Relaxed structures from a DFT study of one O2 molecule on free-standing pristine hexagonal bilayer SiO2

They can include metastable forms, forms that only their symmetry keeps from distorting, and reference structures, such as a clean host or a free molecule. Many lattices were held, and may come from another functional. Learned potentials proposed many of the starting structures, and made any amorphous part.

A sheet (58 O and 28 Si atoms, net moment 2 μB), relaxed in r2SCAN+rVV10:
86
Lattice="13.1536 4.5565 0 -10.5229 9.1131 0 0 0 18" pbc="T T F"
O 1.283 2.22 4.839
O -1.347 2.299 4.84
O 3.914 2.298 4.839
O -5.225 4.537 4.841
O 0.036 4.537 4.841
O 5.298 4.537 4.841
O 10.559 4.537 4.841
O -6.609 6.777 4.841
O -1.347 6.776 4.84
O 3.914 6.776 4.84
O 9.176 6.776 4.84
O -3.978 6.855 4.841
O 1.283 6.855 4.84
O 6.545 6.855 4.84
O -7.856 9.094 4.843
O -2.594 9.094 4.841
O 2.667 9.094 4.841
O -3.978 11.333 4.84
O 1.284 11.333 4.841
O -1.347 11.411 4.841
O 3.914 11.412 4.841
Si 2.622 1.5 5.375
Si -0.009 3.018 5.375
Si 5.252 3.018 5.375
Si -5.271 6.056 5.376
Si -0.009 6.056 5.375
Si 5.252 6.056 5.375
Si 10.514 6.056 5.375
Si -7.902 7.575 5.377
Si -2.64 7.575 5.376
Si 2.621 7.575 5.376
Si 7.883 7.575 5.375
Si -2.64 10.613 5.376
Si 2.622 10.613 5.376
Si -0.009 12.132 5.376
O 2.621 1.503 6.988
O -0.009 3.017 6.988
O 5.252 3.017 6.988
O -5.27 6.056 6.989
O -0.009 6.056 6.988
O 5.252 6.056 6.988
O 10.513 6.056 6.988
O -7.902 7.571 6.99
O -2.64 7.574 6.989
O 2.622 7.574 6.988
O 7.883 7.574 6.988
O -2.64 10.612 6.988
O 2.621 10.612 6.989
O -0.009 12.13 6.988
Si 2.621 1.499 8.6
Si -0.009 3.016 8.601
Si 5.252 3.016 8.601
Si -5.271 6.054 8.601
Si -0.009 6.054 8.601
Si 5.253 6.054 8.601
Si 10.514 6.054 8.601
Si -7.902 7.572 8.603
Si -2.64 7.573 8.601
Si 2.622 7.573 8.601
Si 7.883 7.573 8.601
Si -2.64 10.611 8.601
Si 2.621 10.611 8.602
Si -0.009 12.129 8.601
O -1.316 2.241 9.137
O 3.946 2.242 9.138
O 1.314 2.272 9.138
O -0.027 4.535 9.136
O 5.236 4.535 9.136
O 10.497 4.535 9.137
O -6.578 6.827 9.138
O -3.947 6.799 9.138
O -1.316 6.828 9.137
O 1.315 6.798 9.137
O 3.945 6.827 9.137
O 6.577 6.799 9.137
O 9.207 6.827 9.137
O -7.919 9.093 9.133
O -2.657 9.092 9.137
O 2.605 9.091 9.137
O 7.867 9.092 9.137
O -3.948 11.383 9.137
O -1.316 11.355 9.137
O 1.314 11.383 9.138
O 3.945 11.356 9.139
O -7.631 8.054 12.028
O -7.564 7.598 13.161

A sheet (58 O and 28 Si atoms, net moment 2 μB), relaxed in r2SCAN+rVV10:
86
Lattice="13.1536 4.5565 0 -10.5229 9.1131 0 0 0 18" pbc="T T F"
O 1.306 2.24 5.532
O -1.324 2.312 5.531
O 3.937 2.313 5.532
O -5.207 4.555 5.531
O 0.053 4.555 5.532
O 5.315 4.555 5.532
O 10.576 4.555 5.532
O -6.585 6.797 5.531
O -1.324 6.798 5.532
O 3.937 6.798 5.532
O 9.199 6.797 5.531
O -3.954 6.869 5.532
O 1.307 6.869 5.532
O 6.568 6.869 5.532
O -7.838 9.112 5.532
O -2.577 9.112 5.531
O 2.684 9.112 5.532
O -3.955 11.354 5.532
O -1.325 11.426 5.532
O 1.307 11.354 5.53
O 3.937 11.426 5.532
Si 2.643 1.518 6.067
Si 0.012 3.036 6.067
Si 5.273 3.036 6.067
Si -5.249 6.074 6.066
Si 0.012 6.074 6.067
Si 5.273 6.074 6.067
Si 10.535 6.074 6.066
Si -7.88 7.593 6.067
Si -2.619 7.593 6.067
Si 2.643 7.593 6.067
Si 7.905 7.593 6.067
Si -2.619 10.63 6.067
Si 2.643 10.631 6.067
Si 0.012 12.149 6.066
O 2.642 1.518 7.68
O 0.01 3.035 7.68
O 5.273 3.037 7.68
O -5.25 6.074 7.679
O 0.012 6.074 7.68
O 5.272 6.075 7.68
O 10.535 6.074 7.679
O -7.88 7.592 7.679
O -2.619 7.593 7.68
O 2.642 7.593 7.68
O 7.905 7.593 7.679
O -2.62 10.63 7.68
O 2.641 10.632 7.679
O 0.013 12.148 7.679
Si 2.643 1.518 9.293
Si 0.012 3.036 9.293
Si 5.273 3.037 9.293
Si -5.249 6.074 9.292
Si 0.012 6.074 9.293
Si 5.273 6.075 9.292
Si 10.535 6.074 9.291
Si -7.88 7.593 9.292
Si -2.619 7.593 9.292
Si 2.643 7.593 9.292
Si 7.905 7.593 9.292
Si -2.619 10.631 9.292
Si 2.643 10.631 9.292
Si 0.012 12.148 9.291
O -1.283 2.24 9.828
O 3.98 2.24 9.828
O 1.35 2.316 9.827
O 6.611 2.316 9.828
O -0.033 4.555 9.828
O 5.23 4.556 9.828
O 10.492 4.555 9.825
O -3.912 6.796 9.827
O 1.349 6.796 9.828
O 6.61 6.797 9.827
O -6.543 6.869 9.827
O -1.281 6.872 9.827
O 3.98 6.873 9.828
O 9.241 6.87 9.827
O -7.92 9.112 9.826
O -2.663 9.112 9.828
O 2.599 9.112 9.827
O 7.863 9.112 9.827
O -1.282 11.353 9.827
O 1.348 11.426 9.829
O 3.98 11.353 9.827
O -10.475 9.12 11.68
O 12.278 4.702 12.47

A sheet (58 O and 28 Si atoms, net moment 2 μB), relaxed in r2SCAN+rVV10:
86
Lattice="13.1536 4.5565 0 -10.5229 9.1131 0 0 0 18" pbc="T T F"
O 3.934 2.305 6.848
O 0.025 4.558 6.848
O -6.587 6.812 6.848
O 9.19 6.811 6.849
O 2.661 9.11 6.848
O -1.33 11.412 6.847
O -1.332 2.304 6.855
O 1.305 2.262 6.854
O -5.232 4.557 6.853
O 5.296 4.557 6.853
O 10.541 4.555 6.853
O -1.329 6.811 6.851
O 3.93 6.805 6.853
O -3.959 6.859 6.851
O 1.3 6.86 6.852
O 6.56 6.864 6.853
O -7.861 9.115 6.855
O -2.603 9.112 6.851
O -3.96 11.365 6.853
O 1.301 11.364 6.854
O 3.938 11.408 6.854
Si 2.634 1.523 7.387
Si -0.001 3.041 7.387
Si 5.263 3.038 7.387
Si -5.26 6.076 7.387
Si -0.001 6.076 7.387
Si 5.262 6.075 7.388
Si 10.518 6.076 7.387
Si -7.888 7.593 7.387
Si -2.63 7.594 7.386
Si 2.631 7.593 7.387
Si 7.891 7.595 7.388
Si -2.63 10.63 7.387
Si 2.633 10.627 7.387
Si -0.003 12.148 7.386
O 2.623 13.663 8.387
O 2.641 1.526 9
O -0.001 3.049 9
O 5.261 3.038 9
O -5.262 6.076 8.999
O 0 6.074 8.999
O 5.262 6.075 9
O 10.513 6.08 9
O -7.881 7.59 9
O -2.63 7.594 8.999
O 2.632 7.595 9
O 7.893 7.594 9
O -2.628 10.631 8.999
O 2.632 10.62 9
O -0.008 12.144 9
O 0.01 0.006 9.612
Si 2.635 1.522 10.613
Si -0.001 3.042 10.613
Si 5.263 3.039 10.613
Si -5.26 6.075 10.612
Si 0 6.077 10.612
Si 5.262 6.075 10.613
Si 10.519 6.076 10.613
Si -7.887 7.594 10.613
Si -2.63 7.594 10.611
Si 2.632 7.593 10.613
Si 7.892 7.594 10.613
Si -2.63 10.631 10.612
Si 2.633 10.627 10.613
Si -0.002 12.147 10.613
O -1.316 2.279 11.147
O 1.321 2.289 11.146
O 6.58 2.283 11.147
O 5.261 4.557 11.149
O 10.513 4.555 11.146
O -3.941 6.828 11.147
O -1.311 6.842 11.147
O 1.318 6.831 11.147
O 3.948 6.836 11.149
O 6.578 6.833 11.149
O -7.89 9.114 11.147
O -2.638 9.112 11.147
O 7.888 9.113 11.148
O 1.317 11.39 11.146
O 3.953 11.383 11.146
O 3.95 2.278 11.152
O -0.006 4.559 11.152
O -6.571 6.839 11.152
O 9.207 6.838 11.153
O 2.63 9.11 11.152
O -1.313 11.384 11.152

A sheet (58 O and 28 Si atoms, net moment 2 μB), relaxed in r2SCAN+rVV10:
86
Lattice="13.1536 4.5565 0 -10.5229 9.1131 0 0 0 18" pbc="T T F"
O 0.608 0.486 5.54
O 2.562 13.628 6.412
O -1.317 2.271 8.162
O 1.314 2.283 8.164
O 3.945 2.269 8.162
O 6.576 2.282 8.162
O -0.012 4.554 8.162
O 5.249 4.554 8.162
O 10.507 4.554 8.164
O -6.575 6.841 8.162
O -3.944 6.823 8.161
O -1.314 6.84 8.162
O 1.317 6.824 8.161
O 3.947 6.84 8.161
O 6.577 6.824 8.161
O 9.208 6.84 8.162
O -7.905 9.111 8.162
O -2.644 9.11 8.162
O 2.618 9.111 8.162
O 7.878 9.111 8.162
O -1.316 11.381 8.162
O 1.314 11.394 8.164
O 3.948 11.379 8.163
Si 2.626 1.516 8.699
Si -0.005 3.036 8.699
Si 5.257 3.035 8.698
Si -5.265 6.073 8.697
Si -0.003 6.073 8.698
Si 5.258 6.073 8.697
Si 10.518 6.073 8.698
Si -7.896 7.592 8.698
Si -2.634 7.591 8.697
Si 2.627 7.592 8.697
Si 7.888 7.592 8.697
Si -2.635 10.629 8.698
Si 2.627 10.629 8.698
Si -0.005 12.148 8.699
O 2.627 1.516 10.311
O -0.004 3.036 10.311
O 5.257 3.035 10.31
O -5.264 6.074 10.31
O -0.003 6.073 10.31
O 5.259 6.073 10.31
O 10.52 6.074 10.311
O -7.895 7.593 10.311
O -2.634 7.592 10.31
O 2.628 7.592 10.31
O 7.889 7.592 10.31
O -2.634 10.63 10.31
O 2.629 10.63 10.311
O -0.005 12.148 10.311
Si 2.627 1.517 11.924
Si -0.004 3.036 11.924
Si 5.257 3.035 11.923
Si -5.265 6.073 11.923
Si -0.003 6.073 11.923
Si 5.258 6.073 11.922
Si 10.519 6.073 11.924
Si -7.896 7.592 11.924
Si -2.634 7.592 11.923
Si 2.627 7.592 11.923
Si 7.888 7.592 11.923
Si -2.634 10.63 11.923
Si 2.627 10.63 11.923
Si -0.004 12.148 11.924
O -1.333 2.3 12.46
O 1.298 2.252 12.459
O 3.928 2.3 12.459
O -5.238 4.554 12.458
O 0.024 4.555 12.459
O 5.285 4.554 12.458
O 10.547 4.554 12.458
O -6.594 6.809 12.458
O -1.332 6.809 12.458
O 3.929 6.809 12.458
O 9.19 6.809 12.458
O -3.963 6.856 12.458
O 1.298 6.857 12.458
O 6.559 6.857 12.458
O -7.868 9.111 12.459
O -2.607 9.111 12.458
O 2.655 9.111 12.458
O -3.964 11.365 12.458
O -1.333 11.413 12.459
O 1.298 11.365 12.458
O 3.929 11.413 12.459
